Relaxed structures from a DFT study of Sn(NMe2)4 adsorbed on bare amorphous InGaZnO4

They can include metastable forms and reference structures, such as a clean host or a free molecule. Learned potentials proposed many of the starting structures, and made any amorphous part.

A slab (C8Ga12H30In12N4O51SnZn12), relaxed in r2SCAN+rVV10 with the first 49 atoms held:
130
Lattice="10.829 0 0 0.3179 10.7511 0 0 0 35" pbc="T T F"
H 6.159 1.301 5.038
H 9.985 6.903 5
O 6.706 1.677 5.732
H 1.831 8.44 5.737
O 10.09 6.826 5.95
O 8.868 9.608 6.05
H 6.772 5.285 6.134
O 2.513 8.651 6.381
H 3.297 10.146 6.561
Zn 3.717 7.121 6.902
Zn 6.086 3.032 7.03
O 6.423 4.947 6.963
O 2.601 5.678 7.016
In 7.698 0.346 7.124
Zn 0.766 6.134 7.088
Ga 9.493 8.29 7.071
O 3.888 10.652 7.162
O 5.386 7.717 7.442
O 4.489 2.702 8.114
O 0.259 7.92 8.051
O 1.716 3.176 8.243
Zn 1.709 9.127 8.236
Ga 4.83 9.322 8.173
O 7.258 2.042 8.269
In 2.622 1.39 8.402
H 9.552 5.044 8.396
O 10.501 5.272 8.447
O 6.345 10.305 8.376
O 8.415 7.617 8.45
In 3.377 4.463 8.578
In 6.727 6.307 8.645
O 9.246 10.389 8.787
O 0.994 0.127 8.881
O 3.435 8.629 9.243
In 5.629 1.426 9.6
O 8.09 4.944 9.619
O 4.987 5.459 9.582
Ga 10.218 0.599 9.681
O 9.913 2.411 9.734
Zn 8.079 2.971 9.749
In 10.23 7.105 9.838
In 7.68 9.351 9.783
In 0.573 3.853 9.89
O 3.678 0.929 10.12
O 2.184 5.177 10.183
Zn 4.381 7.154 10.381
O 6.287 7.765 10.385
O 6.467 2.804 10.964
Zn 2.419 8.977 10.968
O 6.578 0.075 11.01
O 8.855 8.274 11.116
O 0.619 8.368 11.061
O 10.41 5.47 11.202
Zn 5.748 4.584 11.27
O 1.491 2.445 11.357
O 9.982 0.261 11.534
Ga 8.701 4.897 11.511
Ga 2.94 1.299 11.811
O 3.274 7.344 11.934
Ga 7.173 7.536 12.081
Ga 10.182 9.223 12.124
In 2.453 5.415 12.194
O 7.18 5.697 12.155
O 2.953 10.252 12.265
O 8.978 3.299 12.455
In 6.479 1.274 12.632
In 10.647 2.015 12.608
O 4.314 4.594 12.565
O 4.385 1.713 12.904
O 5.867 8.423 13.225
Zn 3.973 8.571 13.307
O 8.473 8.033 13.462
Ga 4.728 3.331 13.834
O 1.374 4.707 13.804
O 1.466 1.535 13.863
O 6.569 2.977 13.876
O 10.761 9.627 13.876
Zn 1.886 10.424 13.907
O 7.236 0.011 14.218
Ga 8.296 3.404 14.349
O 8.976 5.196 14.365
Ga 7.111 9.011 14.452
O 9.61 1.975 14.622
O 2.638 8.818 14.685
Zn 9.101 0.061 14.791
Ga 10.782 5.157 14.836
Zn 0.96 8.119 14.824
Ga 8.721 6.957 14.956
In 1.99 2.992 15.251
O 3.919 3.493 15.413
O 10.564 6.907 15.437
O 7.526 7.947 15.899
H 6.742 1.749 16.121
O 0.222 3.918 16.142
H 2.497 10.674 16.198
N 8.105 3.347 16.389
H 5.994 3.269 16.564
H 0.743 9.993 16.585
C 6.864 2.631 16.746
H 7.207 5.245 16.681
N 9.338 0.108 16.804
Sn 10.022 2.252 16.853
N 1.534 1.784 17.035
H 8.963 5.197 17
H 7.235 0.218 17.081
C 2.347 0.565 17.063
H 3.411 0.836 17.051
C 8.029 4.641 17.085
H 10.292 8.879 17.113
C 10.689 9.896 17.213
H 8.279 9.445 17.537
C 8.42 10.528 17.556
H 6.877 2.351 17.805
H 2.489 10.718 17.965
H 3.073 2.747 18.117
C 1.987 2.601 18.179
H 1.514 3.579 18.171
H 7.834 4.487 18.15
H 11.015 10.023 18.251
H 8.14 0.118 18.593
H 10.278 4.719 18.634
N 9.826 2.671 18.869
H 1.766 2.112 19.134
C 10.139 3.974 19.416
H 9.842 0.654 19.475
C 9.947 1.655 19.887
H 0.236 3.953 20.014
H 9.336 4.328 20.082
H 0.088 1.695 20.411
H 9.169 1.774 20.657

A slab (C8Ga12H30In12N4O51SnZn12), relaxed in r2SCAN+rVV10 with the first 49 atoms held:
130
Lattice="10.829 0 0 0.3179 10.7511 0 0 0 35" pbc="T T F"
H 6.159 1.301 5.038
H 9.985 6.903 5
O 6.706 1.677 5.732
H 1.831 8.44 5.737
O 10.09 6.826 5.95
O 8.868 9.608 6.05
H 6.772 5.285 6.134
O 2.513 8.651 6.381
H 3.297 10.146 6.561
Zn 3.717 7.121 6.902
Zn 6.086 3.032 7.03
O 6.423 4.947 6.963
O 2.601 5.678 7.016
In 7.698 0.346 7.124
Zn 0.766 6.134 7.088
Ga 9.493 8.29 7.071
O 3.888 10.652 7.162
O 5.386 7.717 7.442
O 4.489 2.702 8.114
O 0.259 7.92 8.051
O 1.716 3.176 8.243
Zn 1.709 9.127 8.236
Ga 4.83 9.322 8.173
O 7.258 2.042 8.269
In 2.622 1.39 8.402
H 9.552 5.044 8.396
O 10.501 5.272 8.447
O 6.345 10.305 8.376
O 8.415 7.617 8.45
In 3.377 4.463 8.578
In 6.727 6.307 8.645
O 9.246 10.389 8.787
O 0.994 0.127 8.881
O 3.435 8.629 9.243
In 5.629 1.426 9.6
O 8.09 4.944 9.619
O 4.987 5.459 9.582
Ga 10.218 0.599 9.681
O 9.913 2.411 9.734
Zn 8.079 2.971 9.749
In 10.23 7.105 9.838
In 7.68 9.351 9.783
In 0.573 3.853 9.89
O 3.678 0.929 10.12
O 2.184 5.177 10.183
Zn 4.381 7.154 10.381
O 6.287 7.765 10.385
O 6.467 2.804 10.964
Zn 2.419 8.977 10.968
O 6.56 0.072 10.982
O 0.597 8.446 10.964
O 10.432 5.534 11.196
O 8.817 8.298 11.225
Zn 5.701 4.558 11.282
O 1.519 2.466 11.431
Ga 8.693 5.009 11.418
O 9.997 0.309 11.526
Ga 2.952 1.27 11.804
O 3.218 7.302 11.912
Ga 7.095 7.519 12.137
Ga 10.202 9.284 12.077
In 2.381 5.367 12.223
O 7.146 5.662 12.155
O 9.031 3.433 12.305
O 2.901 10.254 12.286
In 10.666 2.033 12.645
O 4.276 4.567 12.611
In 6.49 1.184 12.659
O 4.404 1.676 12.885
O 5.783 8.385 13.239
Zn 3.913 8.519 13.297
O 8.233 7.794 13.626
Ga 4.737 3.275 13.836
O 1.236 4.633 13.798
O 10.727 9.553 13.845
O 1.403 1.479 14.023
O 6.573 2.897 13.96
Ga 8.313 3.399 14.039
Zn 1.862 10.386 13.969
O 7.646 10.627 14.088
O 9.429 1.971 14.386
Ga 6.944 8.985 14.586
Zn 0.896 8.028 14.73
O 2.579 8.742 14.663
Zn 9.128 0.102 14.806
O 8.884 4.957 14.897
Ga 8.759 6.855 15.072
In 2.012 3.043 15.212
Ga 10.791 4.958 15.162
H 4.198 10.616 15.315
O 3.963 3.3 15.444
O 10.59 6.782 15.422
H 5.34 0.846 15.546
C 4.73 0.059 15.981
O 7.91 8.111 16.113
H 4.084 8.382 16.191
N 5.83 9.584 16.155
O 0.568 3.817 16.386
H 7.105 1.977 16.601
H 5.55 7.602 16.847
C 4.992 8.535 16.782
H 0.693 9.715 16.782
N 9.562 10.528 16.803
H 4.338 0.42 16.938
H 10.212 8.506 16.908
H 9.109 1.893 17.056
H 10.724 1.24 17.16
C 10.534 9.498 17.215
C 9.679 1.05 17.427
H 5.595 2.387 17.388
Sn 7.608 9.796 17.46
C 6.627 2.062 17.581
H 4.692 8.835 17.794
H 7.133 2.872 18.13
H 7.362 6.802 18.204
N 6.687 0.813 18.317
H 10.663 9.492 18.304
H 9.593 1.009 18.517
H 8.959 6.896 18.967
H 4.729 1.045 19.121
C 7.906 7.214 19.053
N 7.756 8.652 19.119
C 5.76 0.8 19.428
H 6.06 10.573 19.913
H 7.503 6.759 19.967
H 6.048 1.544 20.186
H 9.478 8.914 20.344
C 8.42 9.216 20.28
H 8.379 10.306 20.262
H 7.933 8.875 21.204
